Relaxed point defects in SrIBr (Pnma)

Each is one defect in a periodic cell, named by the atoms that it adds and removes. Nearby atoms may have rearranged, and its site needn't be the most stable one. Unless it was free, the lattice is the bulk crystal's, which may come from another functional.

One I vacancy (Br16I15Sr16, charge +1), relaxed in r2SCAN+rVV10:
47
Lattice="-8.4312 -9.6408 0 8.4312 -9.6408 0 -8.4312 0 9.7546" pbc="T T T"
Br -1.264 -18.074 0.525
Br -1.165 -13.122 0.636
Br -1.238 -8.43 0.65
Br -1.169 -3.751 0.635
Sr 1.954 -13.189 1.163
Sr 1.959 -3.7 1.168
Sr -6.533 -8.443 1.258
Sr 1.78 -8.437 1.404
I -3.982 -15.746 1.515
I 4.44 -10.785 1.51
I -4.002 -10.834 1.711
I -4.005 -6.045 1.707
I 0.19 -15.63 3.158
I -8.244 -10.882 3.165
I 0.176 -10.821 3.289
I 0.18 -6.052 3.294
Sr -2.309 -18.077 3.582
Sr -2.323 -13.192 3.67
Sr -2.358 -8.437 3.698
Sr -2.336 -3.684 3.667
Br -5.434 -13.322 4.185
Br -5.44 -3.552 4.181
Br -5.507 -8.438 4.321
Br 3.019 -8.442 4.25
Br -2.983 -15.664 5.462
Br -11.413 -10.85 5.461
Br -3.129 -10.715 5.727
Br -3.118 -6.157 5.731
Sr -6.275 -10.963 5.957
Sr -6.258 -5.914 5.959
Sr -6.09 -15.701 6.14
Sr -6.091 -1.175 6.142
I -8.694 -8.442 6.446
I -8.676 -13.288 6.508
I -8.673 -3.6 6.509
I -0.216 -8.439 6.557
I -4.419 -13.315 8.116
I -12.864 -8.437 8.131
I -4.406 -3.55 8.117
Sr -10.323 -10.781 8.476
Sr -10.324 -6.088 8.471
Sr -10.212 -15.526 8.576
Sr -1.779 -10.984 8.568
Br -7.051 -10.673 9.008
Br -7.047 -6.208 9.004
Br -7.177 -15.657 9.142
Br -7.171 -1.232 9.145

One Sr vacancy (Br16I16Sr15, charge -2), loosely relaxed in r2SCAN+rVV10:
47
Lattice="-8.4312 -9.6408 0 8.4312 -9.6408 0 -8.4312 0 9.7546" pbc="T T T"
Br -1.258 -18.073 0.624
Br -1.194 -13.271 0.604
Br -1.204 -8.429 0.639
Br -1.192 -3.588 0.602
Sr 1.905 -13.396 1.221
Sr 1.909 -8.435 1.239
Sr 1.909 -3.481 1.225
I -4.021 -15.637 1.629
I 4.398 -10.887 1.635
I -3.935 -10.904 1.661
I -3.939 -5.973 1.659
I 0.175 -15.614 3.25
I -8.251 -10.887 3.247
I 0.224 -10.842 3.23
I 0.227 -6.018 3.234
Sr -2.232 -18.074 3.571
Sr -2.297 -13.246 3.617
Sr -2.452 -8.431 3.587
Sr -2.297 -3.62 3.615
Br 3.015 -8.439 4.222
Br -5.447 -13.26 4.277
Br -5.496 -8.434 4.256
Br -5.453 -3.609 4.276
Br -3.007 -15.667 5.491
Br -11.437 -10.842 5.491
Br -2.994 -10.833 5.535
Br -2.992 -6.027 5.536
Sr -6.143 -10.814 6.082
Sr -6.145 -6.057 6.079
Sr -6.113 -15.687 6.171
Sr -6.118 -1.185 6.17
I -8.678 -13.248 6.52
I -8.678 -8.44 6.521
I -0.233 -8.438 6.457
I -8.687 -3.627 6.516
I -4.431 -13.226 8.107
I -12.812 -8.432 8.116
I -4.475 -8.427 8.135
I -4.419 -3.63 8.106
Sr -10.258 -15.702 8.539
Sr -10.381 -10.836 8.528
Sr -1.827 -10.8 8.538
Sr -10.381 -6.022 8.526
Br -7.185 -15.711 9.078
Br -7.217 -10.873 9.128
Br -7.218 -5.999 9.121
Br -7.186 -1.167 9.078

One Sr vacancy (Br16I16Sr15, charge -1, atomic moments summing to 0.7 μB), relaxed in r2SCAN+rVV10:
47
Lattice="-8.4312 -9.6408 0 8.4312 -9.6408 0 -8.4312 0 9.7546" pbc="T T T"
Br -1.19 -13.307 0.604
Br -1.215 -8.421 0.622
Br -1.179 -3.564 0.619
Br -1.211 -18.102 0.651
Sr 1.909 -13.361 1.227
Sr 1.895 -8.436 1.25
Sr 1.931 -3.509 1.214
I -4.016 -15.648 1.644
I -3.94 -10.877 1.64
I 4.404 -10.88 1.643
I -3.961 -5.979 1.629
I 0.212 -10.846 3.222
I 0.219 -6.007 3.23
I 0.146 -15.627 3.261
I -8.286 -10.918 3.296
Sr -2.271 -18.079 3.577
Sr -2.31 -13.25 3.616
Sr -2.438 -8.428 3.591
Sr -2.352 -3.639 3.592
Br 3 -8.444 4.233
Br -5.437 -13.231 4.26
Br -5.491 -8.42 4.256
Br -5.467 -3.627 4.265
Br -3.018 -15.696 5.529
Br -11.453 -10.847 5.511
Br -2.974 -10.835 5.526
Br -2.973 -6.014 5.537
Sr -6.128 -15.664 6.109
Sr -6.082 -10.786 6.114
Sr -6.12 -6.054 6.102
Sr -6.151 -1.212 6.134
I -8.62 -13.201 6.497
I -8.682 -8.443 6.522
I -0.224 -8.435 6.463
I -8.686 -3.642 6.505
I -4.415 -13.229 8.106
I -12.858 -8.433 8.106
I -4.401 -3.627 8.116
I -4.45 -8.429 8.153
Sr -10.36 -10.857 8.548
Sr -1.832 -10.8 8.527
Sr -10.35 -5.993 8.541
Sr -10.292 -15.743 8.552
Br -7.204 -15.659 9.021
Br -7.218 -10.864 9.133
Br -7.209 -6.01 9.125
Br -7.174 -1.168 9.068

One interstitial Br atom (Br17I16Sr16, charge +1), relaxed in r2SCAN+rVV10:
49
Lattice="-8.4312 -9.6408 0 8.4312 -9.6408 0 -8.4312 0 9.7546" pbc="T T T"
Br -1.129 -3.489 0.368
Br -1.31 -18.143 0.635
Br -1.26 -13.289 0.704
Br -1.31 -8.378 0.745
Sr -6.752 -8.672 1.215
Sr 1.835 -13.212 1.274
Sr 1.875 -8.452 1.312
I -3.163 -5.119 1.318
Sr 1.99 -3.703 1.292
I -4.02 -15.727 1.665
I -4.054 -10.906 1.691
I 4.414 -10.871 1.688
Br -4.602 -6.901 2.458
I 0.164 -15.769 3.26
I -8.333 -10.988 3.25
I 0.212 -10.893 3.279
I 0.198 -5.986 3.301
Sr -2.371 -18.133 3.646
Sr -2.346 -13.332 3.651
Sr -2.231 -8.581 3.756
Sr -2.245 -3.541 4.087
Br -5.389 -3.723 4.219
Br -5.478 -13.303 4.288
Br 2.938 -8.473 4.302
Br -5.653 -8.74 4.44
Br -3.058 -15.729 5.49
Br -3.009 -10.927 5.523
Br -3.013 -6.158 5.563
Br -11.506 -10.778 5.678
Sr -6.147 -6.133 6.111
Sr -6.168 -1.29 6.109
Sr -6.144 -15.713 6.191
Sr -6.188 -11.017 6.276
I -8.631 -3.713 6.419
I -8.698 -8.55 6.536
I -0.214 -8.461 6.583
I -8.681 -13.317 6.701
I -4.511 -13.245 8.075
I -4.508 -8.493 8.148
I -4.451 -3.68 8.119
Sr -10.175 -6.151 8.243
I -12.9 -8.361 8.283
Sr -2.021 -10.759 8.423
Sr -10.375 -15.696 8.593
Sr -10.44 -10.824 8.675
Br -7.21 -6.078 9.141
Br -7.248 -1.34 9.075
Br -7.305 -10.828 9.22
Br -7.179 -15.711 9.272

One interstitial Br atom (Br17I16Sr16, charge -1), loosely relaxed in r2SCAN+rVV10:
49
Lattice="-8.4312 -9.6408 0 8.4312 -9.6408 0 -8.4312 0 9.7546" pbc="T T T"
Br -1.075 -18.206 0.567
Br -0.933 -13.25 0.591
Br -1.07 -8.336 0.554
Br -1.356 -3.63 0.626
Br -4.126 -13.309 0.908
Sr 2.072 -13.286 1.099
Sr 1.936 -8.549 1.224
Sr -6.48 -8.39 1.217
Sr 1.528 -3.645 1.438
I 4.47 -10.889 1.625
I -3.96 -6.038 1.623
I -3.88 -16.382 1.744
I -3.861 -10.217 1.729
I 0.198 -15.689 3.192
I 0.207 -10.856 3.194
I -8.216 -10.856 3.278
I 0.21 -6.057 3.289
Sr -2.419 -13.267 3.437
Sr -10.588 -8.5 3.689
Sr -2.157 -8.42 3.686
Sr -2.419 -3.645 3.776
Br -5.527 -3.64 4.07
Br -5.461 -13.288 4.246
Br 2.93 -8.513 4.318
Br -5.494 -8.401 4.301
Br -2.982 -15.657 5.459
Br -2.979 -10.897 5.458
Br -11.382 -10.751 5.49
Br -2.943 -6.17 5.494
Sr -6.111 -15.709 6.108
Sr -6.098 -10.85 6.086
Sr -6.159 -6.024 6.067
Sr -6.162 -1.239 6.076
I -8.671 -13.28 6.512
I -8.625 -8.416 6.547
I -8.66 -3.642 6.47
I -0.212 -8.51 6.562
I -4.33 -3.624 7.445
I -4.414 -13.272 8.042
I -4.42 -8.512 8.075
I -12.843 -8.401 8.069
Sr -10.281 -6.022 8.448
Sr -1.845 -10.87 8.453
Sr -10.411 -10.86 8.61
Sr -10.484 -15.641 8.682
Br -7.186 -10.858 9.046
Br -7.207 -15.702 9.055
Br -7.065 -5.949 9.135
Br -7.06 -1.339 9.143

One interstitial I atom (Br16I17Sr16, charge +1), loosely relaxed in r2SCAN+rVV10:
49
Lattice="-8.4312 -9.6408 0 8.4312 -9.6408 0 -8.4312 0 9.7546" pbc="T T T"
Br -1.203 -8.449 0.65
Br -0.974 -18.101 0.685
Br -1.155 -13.241 0.733
Br -1.156 -3.648 0.736
Sr -6.337 -8.462 1.197
Sr 1.993 -13.278 1.282
Sr 1.831 -8.458 1.347
Sr 2.005 -3.636 1.286
I 4.522 -10.868 1.646
I -3.892 -15.683 1.656
I -3.923 -10.911 1.688
I -3.926 -6.001 1.685
I 0.268 -15.655 3.23
I -8.145 -10.883 3.233
I 0.23 -10.825 3.312
I 0.241 -6.076 3.315
Sr -2.317 -18.094 3.541
Sr -2.24 -13.268 3.688
Sr -2.27 -8.449 3.677
Sr -2.236 -3.634 3.682
Br -5.422 -8.449 4.117
Br -5.332 -13.462 4.2
Br 3.073 -8.459 4.24
Br -5.338 -3.433 4.194
Br -2.897 -15.724 5.543
Br -11.323 -10.824 5.541
Br -3.003 -10.806 5.595
Br -2.996 -6.086 5.588
Sr -6.106 -11.151 5.843
Sr -6.096 -5.744 5.835
Sr -6.025 -15.76 6.159
Sr -6.024 -1.146 6.165
I -8.589 -13.29 6.492
I -8.796 -8.444 6.521
I -8.594 -3.629 6.49
I -0.098 -8.449 6.567
I -5.955 -8.44 7.539
I -4.361 -13.252 8.113
I -4.356 -3.651 8.112
I -12.785 -8.45 8.153
Sr -10.068 -15.455 8.518
Sr -1.641 -11.09 8.512
Sr -10.324 -10.896 8.595
I -3.475 -8.464 8.623
Sr -10.327 -5.998 8.6
Br -7.064 -15.648 9.148
Br -7.064 -1.276 9.143
Br -7.232 -11.014 9.222
Br -7.236 -5.884 9.226

One interstitial I atom (Br16I17Sr16, charge -1), loosely relaxed in r2SCAN+rVV10:
49
Lattice="-8.4312 -9.6408 0 8.4312 -9.6408 0 -8.4312 0 9.7546" pbc="T T T"
Br -1.333 -17.926 0.617
Br -1.317 -13.351 0.613
Br -1.201 -8.418 0.708
Br -1.22 -3.561 0.697
Sr 2.085 -8.344 1.031
Sr 2.046 -3.626 1.057
Sr 1.884 -13.231 1.291
Sr -6.551 -8.412 1.296
I 4.456 -10.873 1.661
I -3.968 -10.763 1.655
I -4.004 -6.006 1.752
I -4.018 -15.639 2.58
I -8.189 -10.799 3.164
I 0.235 -10.848 3.165
I 0.305 -5.988 3.195
I 0.282 -15.64 3.287
Sr -2.2 -18.076 3.705
Sr -2.169 -13.218 3.704
Sr -2.285 -8.431 3.652
Sr -2.287 -3.579 3.657
Br -5.436 -13.032 4.234
Br 2.993 -8.6 4.228
Br -5.419 -8.407 4.276
Br -5.404 -3.607 4.282
Br -2.873 -10.857 5.422
Br -11.312 -10.794 5.437
Br -2.952 -6.002 5.54
Sr -5.851 -15.638 5.841
Br -2.735 -15.635 5.784
Sr 2.186 -10.779 6.049
Sr -6.272 -10.864 6.053
Sr -6.064 -6.011 6.238
I -8.577 -13.254 6.443
I -0.141 -8.386 6.425
I -8.588 -8.499 6.529
I -8.575 -3.519 6.524
I -4.512 -9.098 7.936
I -4.52 -2.878 7.967
I -4.451 -13.23 8.105
I -12.873 -8.406 8.099
Sr -9.841 -15.648 8.293
Sr -1.903 -10.891 8.513
Sr -10.326 -10.742 8.548
Sr -10.592 -5.999 8.75
Br -7.618 -5.992 9.044
Br -6.993 -15.65 9.134
I -4.354 -6.015 9.107
Br -7.313 -10.919 9.186
Br -7.326 -1.068 9.184

One interstitial I atom (Br16I17Sr16, charge +2, atomic moments summing to 0.7 μB), loosely relaxed in r2SCAN+rVV10:
49
Lattice="-8.4312 -9.6408 0 8.4312 -9.6408 0 -8.4312 0 9.7546" pbc="T T T"
Br -0.969 -18.107 0.675
Br -1.231 -8.454 0.658
Br -1.185 -13.234 0.767
Br -1.181 -3.673 0.774
Sr -6.335 -8.458 1.214
Sr 1.982 -13.287 1.252
Sr 1.987 -3.618 1.27
Sr 1.763 -8.465 1.414
I -3.975 -15.808 1.559
I 4.481 -10.752 1.561
I -3.942 -10.906 1.698
I -3.946 -6.014 1.712
I 0.276 -15.659 3.213
I -8.146 -10.884 3.237
I 0.213 -10.811 3.352
I 0.226 -6.101 3.356
Sr -2.303 -18.101 3.546
Sr -2.205 -13.245 3.724
Sr -2.312 -8.456 3.652
Sr -2.207 -3.648 3.717
Br -5.305 -3.378 4.141
Br -5.307 -13.495 4.156
Br -5.433 -8.467 4.175
Br 3.061 -8.462 4.281
Br -2.868 -15.732 5.523
Br -11.301 -10.817 5.538
Br -2.995 -10.82 5.609
Br -2.999 -6.077 5.589
Sr -6.077 -5.718 5.782
Sr -6.078 -11.178 5.851
Sr -5.988 -15.745 6.177
Sr -5.998 -1.156 6.183
I -8.559 -13.281 6.492
I -8.558 -3.638 6.495
I -8.746 -8.44 6.551
I -0.142 -8.447 6.552
I -5.936 -8.413 7.57
I -4.36 -13.259 8.118
I -4.363 -3.653 8.108
I -12.786 -8.445 8.153
Sr -10.047 -15.39 8.517
Sr -1.626 -11.148 8.533
I -3.366 -8.441 8.472
Sr -10.338 -10.889 8.607
Sr -10.353 -6.016 8.612
Br -7.067 -15.658 9.137
Br -7.067 -1.256 9.136
Br -7.251 -11 9.213
Br -7.278 -5.902 9.241

One interstitial Sr atom (Br16I16Sr17, charge +2), loosely relaxed in r2SCAN+rVV10:
49
Lattice="-8.4312 -9.6408 0 8.4312 -9.6408 0 -8.4312 0 9.7546" pbc="T T T"
Br -1.033 -18.344 0.582
Br -1.424 -13.26 0.625
Br -1.044 -8.179 0.579
Sr -4.495 -13.265 0.734
Br -1.75 -3.606 0.674
Sr 1.948 -13.263 1.213
Sr -6.453 -8.465 1.248
Sr 1.959 -8.413 1.245
I -3.693 -16.092 1.596
I -3.682 -10.453 1.604
I 4.348 -10.788 1.707
I -4.081 -6.083 1.699
Sr 0.821 -3.604 1.803
I 0.25 -15.686 3.207
I 0.25 -10.83 3.21
I -8.328 -10.709 3.476
I 0.128 -6.144 3.461
Sr -2.245 -18.039 3.681
Sr -2.231 -8.469 3.683
Br -5.28 -13.261 3.795
Sr -1.965 -13.255 3.883
Sr -2.567 -3.614 3.923
Br -5.565 -3.615 4.232
Br -5.456 -8.502 4.259
Br 2.974 -8.378 4.261
Br -3.03 -15.615 5.498
Br -3.034 -10.896 5.495
Br -11.411 -10.65 5.534
Br -2.983 -6.22 5.527
Sr -6.129 -15.672 6.133
Sr -6.134 -10.846 6.132
Sr -6.108 -6.078 6.082
Sr -6.096 -1.154 6.094
I -8.599 -13.265 6.493
I -0.17 -8.634 6.63
I -8.597 -8.239 6.639
I -8.591 -3.612 6.716
I -4.046 -3.624 7.536
I -4.566 -13.254 8.024
I -4.519 -8.467 8.105
I -12.934 -8.398 8.111
Sr -10.198 -15.892 8.465
Sr -2.09 -10.868 8.48
Sr -10.191 -10.625 8.467
Sr -10.501 -5.991 8.486
Br -7.232 -15.664 9.145
Br -7.232 -10.863 9.143
Br -6.846 -5.602 9.431
Br -6.815 -1.627 9.435

One interstitial Sr atom (Br16I16Sr17, charge +1, atomic moments summing to 0.4 μB), loosely relaxed in r2SCAN+rVV10:
49
Lattice="-8.4312 -9.6408 0 8.4312 -9.6408 0 -8.4312 0 9.7546" pbc="T T T"
Br -1.102 -18.246 0.579
Br -1.461 -13.259 0.592
Br -1.097 -8.269 0.584
Br -1.669 -3.603 0.568
Sr -4.808 -13.267 0.698
Sr 1.921 -13.262 1.196
Sr -6.477 -8.463 1.238
Sr 1.942 -8.424 1.24
I -3.769 -16.035 1.645
I 4.358 -10.808 1.667
I -3.761 -10.514 1.655
I -4.064 -6.077 1.658
Sr 0.703 -3.596 2.185
I 0.24 -15.669 3.191
I 0.236 -10.843 3.196
I 0.251 -6.398 3.429
I -8.178 -10.44 3.453
Sr -2.255 -18.03 3.677
Sr -2.24 -8.485 3.672
Sr -2.044 -13.26 3.812
Sr -2.591 -3.629 3.798
Br -5.263 -13.261 3.998
Br -5.592 -3.618 4.213
Br 3.055 -8.466 4.303
Br -5.363 -8.408 4.298
Br -2.977 -15.638 5.529
Br -2.981 -10.876 5.522
Br -11.339 -10.7 5.506
Br -2.906 -6.184 5.505
Sr -6.077 -15.674 6.113
Sr -6.077 -10.834 6.116
Sr -6.1 -6.05 6.138
Sr -6.087 -1.184 6.15
I -8.55 -13.264 6.363
I -0.138 -8.629 6.642
I -8.594 -3.616 6.621
I -8.571 -8.236 6.66
I -4.056 -3.623 7.547
I -4.55 -13.248 8.033
I -12.899 -8.429 8.124
I -4.481 -8.435 8.129
Sr -10.211 -15.843 8.46
Sr -1.975 -10.869 8.491
Sr -10.209 -10.672 8.461
Sr -10.402 -5.99 8.504
Br -7.231 -15.648 9.111
Br -7.231 -10.88 9.108
Br -7.005 -5.654 9.409
Br -6.991 -1.572 9.393

Br in place of one Sr atom (Br17I16Sr15, charge -1), loosely relaxed in r2SCAN+rVV10:
48
Lattice="-8.4312 -9.6408 0 8.4312 -9.6408 0 -8.4312 0 9.7546" pbc="T T T"
Br -1.412 -18.1 0.645
Br -1.169 -13.374 0.573
Br -1.181 -8.428 0.564
Br -1.14 -3.512 0.589
Sr 1.916 -8.444 1.185
Sr 1.924 -3.47 1.175
Sr 1.922 -13.356 1.316
I -4.07 -15.64 1.617
I -3.887 -10.926 1.606
I 4.374 -10.933 1.598
Br -6.438 -7.936 1.556
I -3.705 -5.802 1.671
I 0.213 -10.824 3.219
I 0.275 -6.052 3.197
I -8.255 -10.959 3.312
I 0.04 -15.415 3.403
Sr -2.311 -8.411 3.503
Sr -2.232 -18.089 3.625
Sr -2.364 -13.172 3.623
Sr -2.236 -3.632 3.65
Br -5.522 -8.461 3.979
Br -5.463 -13.286 4.25
Br 3.054 -8.52 4.185
Br -5.429 -3.585 4.288
Br -2.997 -15.651 5.481
Br -11.354 -10.911 5.534
Br -3.093 -10.748 5.505
Br -3.06 -6.095 5.488
Sr -6.034 -15.788 6.067
Sr -6.207 -10.93 6.097
Sr -6.211 -5.99 6.072
Sr -6.1 -1.184 6.193
I -0.314 -13.15 6.54
I -8.617 -8.455 6.477
I -0.227 -8.401 6.493
I -8.583 -13.531 6.637
I -4.576 -8.444 8.033
I -4.534 -13.337 8.102
I -12.744 -8.433 8.066
I -4.432 -3.646 8.094
Sr -1.834 -10.799 8.515
Sr -2.025 -6.129 8.543
Sr -10.35 -5.973 8.507
Sr -10.367 -10.885 8.556
Br -7.246 -10.916 9.108
Br -7.236 -5.974 9.078
Br -7.169 -1.106 9.078
Br -7.138 -16.049 9.386

Br in place of one Sr atom (Br17I16Sr15, charge -3), relaxed in r2SCAN+rVV10:
48
Lattice="-8.4312 -9.6408 0 8.4312 -9.6408 0 -8.4312 0 9.7546" pbc="T T T"
Br -1.15 -13.371 0.545
Br -1.146 -3.496 0.548
Br -1.19 -18.07 0.636
Br -1.334 -8.432 0.706
Sr 1.861 -13.358 1.261
Sr 1.861 -8.438 1.308
Sr 1.864 -3.523 1.273
Br -5.939 -8.438 1.513
I -3.85 -11.307 1.558
I -3.841 -5.567 1.562
I -4.01 -15.651 1.66
I 4.42 -10.87 1.657
Sr -3.482 -8.439 3.059
I 0.272 -10.913 3.198
I 0.273 -5.953 3.204
I 0.147 -15.566 3.326
I -8.283 -10.942 3.324
Sr -2.191 -18.076 3.574
Sr -2.255 -13.259 3.645
Sr -2.255 -3.607 3.654
Br 3.027 -8.439 4.204
Br -5.434 -13.254 4.307
Br -5.436 -3.613 4.308
Br -5.833 -8.433 4.831
Br -3.027 -10.7 5.394
Br -3.035 -6.171 5.387
Br -3.031 -15.642 5.482
Br -11.465 -10.863 5.487
Sr -6.123 -15.712 6.125
Sr -6.13 -1.159 6.124
Sr -6.157 -10.961 6.231
Sr -6.174 -5.904 6.226
I -8.735 -13.278 6.512
I -0.167 -8.439 6.456
I -8.745 -3.594 6.512
I -8.863 -8.434 6.659
I -12.782 -8.425 7.984
I -4.378 -13.131 8.07
I -4.363 -3.746 8.068
I -4.424 -8.434 8.279
Sr -10.22 -15.78 8.47
Sr -10.412 -10.851 8.515
Sr -1.781 -10.723 8.481
Sr -10.408 -6.01 8.515
Br -7.14 -15.581 8.98
Br -7.131 -1.306 8.978
Br -7.272 -10.848 9.161
Br -7.271 -6.024 9.162

Br in place of one Sr atom (Br17I16Sr15, charge -2, atomic moments summing to 0.7 μB), loosely relaxed in r2SCAN+rVV10:
48
Lattice="-8.4312 -9.6408 0 8.4312 -9.6408 0 -8.4312 0 9.7546" pbc="T T T"
Br -1.19 -18.074 0.62
Br -1.157 -13.397 0.581
Br -1.154 -3.462 0.585
Br -1.299 -8.433 0.658
Br -5.74 -8.434 1.234
Sr 1.873 -13.334 1.254
Sr 1.864 -8.438 1.317
Sr 1.875 -3.55 1.263
I -3.824 -11.298 1.618
I -3.817 -5.574 1.628
I -4.026 -15.691 1.682
I 4.404 -10.836 1.679
I 0.207 -10.894 3.206
Sr -3.099 -8.437 3.172
I 0.216 -5.973 3.218
I 0.143 -15.615 3.29
I -8.279 -10.889 3.283
Sr -2.24 -18.077 3.571
Sr -2.291 -13.322 3.691
Sr -2.284 -3.546 3.699
Br -5.455 -13.242 4.316
Br 2.975 -8.437 4.277
Br -5.462 -3.633 4.317
Br -5.77 -8.435 4.456
Br -3.014 -10.704 5.419
Br -3.018 -6.16 5.417
Br -3.086 -15.724 5.583
Br -11.52 -10.785 5.587
Sr -6.205 -15.651 6.101
Sr -6.215 -1.22 6.091
Sr -6.153 -10.861 6.181
Sr -6.163 -6.007 6.178
I -8.752 -13.235 6.495
I -0.197 -8.436 6.461
I -8.762 -3.64 6.49
I -8.774 -8.441 6.617
I -4.399 -13.11 8.082
I -4.381 -3.759 8.081
I -12.88 -8.426 8.219
I -4.49 -8.424 8.168
Sr -10.25 -15.768 8.477
Sr -1.809 -10.737 8.479
Sr -10.366 -10.925 8.556
Sr -10.364 -5.937 8.558
Br -7.158 -15.565 8.977
Br -7.143 -1.321 8.971
Br -7.256 -10.859 9.16
Br -7.255 -6.018 9.157

I in place of one Sr atom (Br16I17Sr15, charge +1, atomic moments summing to 1.5 μB), relaxed in r2SCAN+rVV10:
48
Lattice="-8.4312 -9.6408 0 8.4312 -9.6408 0 -8.4312 0 9.7546" pbc="T T T"
Br -1.226 -18.053 0.611
Br -1.298 -13.235 0.614
Br -1.285 -8.376 0.656
Br -1.357 -3.745 0.723
I -6.24 -8.523 0.873
Sr 1.798 -13.238 1.213
Sr 1.907 -8.425 1.249
Sr 1.887 -3.692 1.314
I -4.39 -6.368 1.518
I -4 -15.657 1.643
I -3.928 -10.909 1.609
I 4.432 -10.829 1.655
I -8.182 -10.856 3.248
I 0.213 -10.873 3.223
I 0.203 -15.59 3.259
I 0.208 -6.043 3.266
Sr -2.244 -18.038 3.576
Sr -2.266 -13.307 3.68
Sr -2.289 -8.517 3.746
Sr -2.211 -3.501 3.737
Br -5.348 -3.683 4.131
Br -5.404 -13.241 4.245
Br 3.007 -8.431 4.222
Br -5.39 -8.475 4.336
Br -3.002 -15.68 5.537
Br -11.427 -10.775 5.517
Br -2.949 -6.006 5.463
Br -2.973 -10.918 5.558
Sr -6.159 -15.643 6.035
Sr -6.13 -1.262 5.985
Sr -6.082 -10.831 6.143
Sr -6.098 -6.037 6.084
I -8.623 -13.182 6.496
I -0.192 -8.517 6.536
I -8.642 -8.419 6.51
I -8.602 -3.558 6.618
I -12.86 -8.493 7.942
I -4.437 -8.419 8.127
I -4.469 -3.573 8.072
I -4.443 -13.301 8.164
Sr -10.244 -6.025 8.43
Sr -10.424 -15.683 8.509
Sr -10.286 -10.829 8.497
Sr -1.997 -10.847 8.59
Br -7.339 -15.538 8.939
Br -7.213 -10.811 9.135
Br -7.19 -6.033 9.127
Br -7.224 -1.21 9.223

I in place of one Sr atom (Br16I17Sr15, charge +3), relaxed in r2SCAN+rVV10:
48
Lattice="-8.4312 -9.6408 0 8.4312 -9.6408 0 -8.4312 0 9.7546" pbc="T T T"
Br -1.117 -18.134 0.609
Br -1.439 -13.074 0.706
Br -1.287 -8.415 0.68
Br -1.359 -3.783 0.717
I -6.509 -8.492 1.002
Sr 1.802 -13.153 1.226
Sr 1.888 -8.458 1.289
Sr 1.869 -3.78 1.27
I -4.286 -10.532 1.505
I -4.394 -6.341 1.482
I -3.93 -15.779 1.637
I 4.492 -10.801 1.62
I 0.265 -15.783 3.137
I -8.126 -10.861 3.276
I 0.216 -10.86 3.252
I 0.223 -6.034 3.267
Sr -2.293 -18.11 3.638
Sr -2.188 -13.39 3.749
Sr -2.276 -3.526 3.694
Sr -2.215 -8.432 3.782
Br -5.301 -13.237 4.127
Br -5.391 -3.676 4.125
Br -5.333 -8.414 4.347
Br 3.021 -8.444 4.257
Br -2.954 -15.751 5.549
Br -2.936 -10.925 5.465
Br -11.416 -10.83 5.548
Br -2.928 -5.939 5.51
Sr -6.126 -15.627 6.012
Sr -6.153 -1.25 6.015
Sr -5.987 -10.837 6.139
Sr -6.056 -6.003 6.13
I -8.528 -13.146 6.461
I -8.581 -8.446 6.477
I -0.197 -8.469 6.574
I -8.608 -3.649 6.574
I -12.974 -8.427 7.971
I -4.457 -13.329 8.134
I -4.348 -8.451 8.1
I -4.485 -3.531 8.131
Sr -10.47 -15.623 8.542
Sr -1.98 -10.938 8.499
Sr -10.257 -10.755 8.453
Sr -10.239 -6.082 8.456
Br -7.406 -15.486 9.013
Br -7.186 -10.796 9.113
Br -7.165 -6.107 9.122
Br -7.297 -1.285 9.208

I in place of one Sr atom (Br16I17Sr15, charge -1), loosely relaxed in r2SCAN+rVV10:
48
Lattice="-8.4312 -9.6408 0 8.4312 -9.6408 0 -8.4312 0 9.7546" pbc="T T T"
Br -1.448 -18.097 0.625
Br -1.172 -13.367 0.573
Br -1.181 -8.431 0.571
Br -1.131 -3.498 0.597
Sr 1.919 -8.445 1.194
Sr 1.926 -3.473 1.183
Sr 1.92 -13.377 1.297
I -6.429 -8.049 1.535
I -4.069 -15.636 1.62
I -3.869 -10.943 1.618
I 4.372 -10.928 1.606
I -3.672 -5.781 1.678
I 0.219 -10.842 3.214
I 0.279 -6.047 3.21
I -8.252 -10.95 3.325
I 0.03 -15.393 3.418
Sr -2.275 -8.416 3.525
Sr -2.244 -18.076 3.626
Sr -2.372 -13.179 3.633
Sr -2.235 -3.618 3.665
Br -5.475 -8.498 4.079
Br 3.046 -8.5 4.19
Br -5.465 -13.282 4.255
Br -5.435 -3.599 4.281
Br -3.01 -15.65 5.492
Br -11.372 -10.893 5.53
Br -3.081 -10.769 5.516
Br -3.056 -6.092 5.493
Sr -6.055 -15.776 6.091
Sr -6.204 -10.943 6.127
Sr -6.209 -5.974 6.103
Sr -6.108 -1.188 6.162
I -0.311 -13.168 6.535
I -8.617 -8.444 6.481
I -0.242 -8.428 6.458
I -8.609 -13.474 6.603
I -4.57 -8.441 8.033
I -4.512 -13.324 8.114
I -12.735 -8.431 8.056
I -4.43 -3.639 8.092
Sr -10.441 -15.753 8.527
Sr -10.361 -10.882 8.548
Sr -1.847 -10.811 8.506
Sr -10.341 -5.97 8.51
Br -7.177 -1.144 9.037
Br -7.245 -10.915 9.12
Br -7.233 -5.975 9.094
Br -7.195 -15.982 9.231
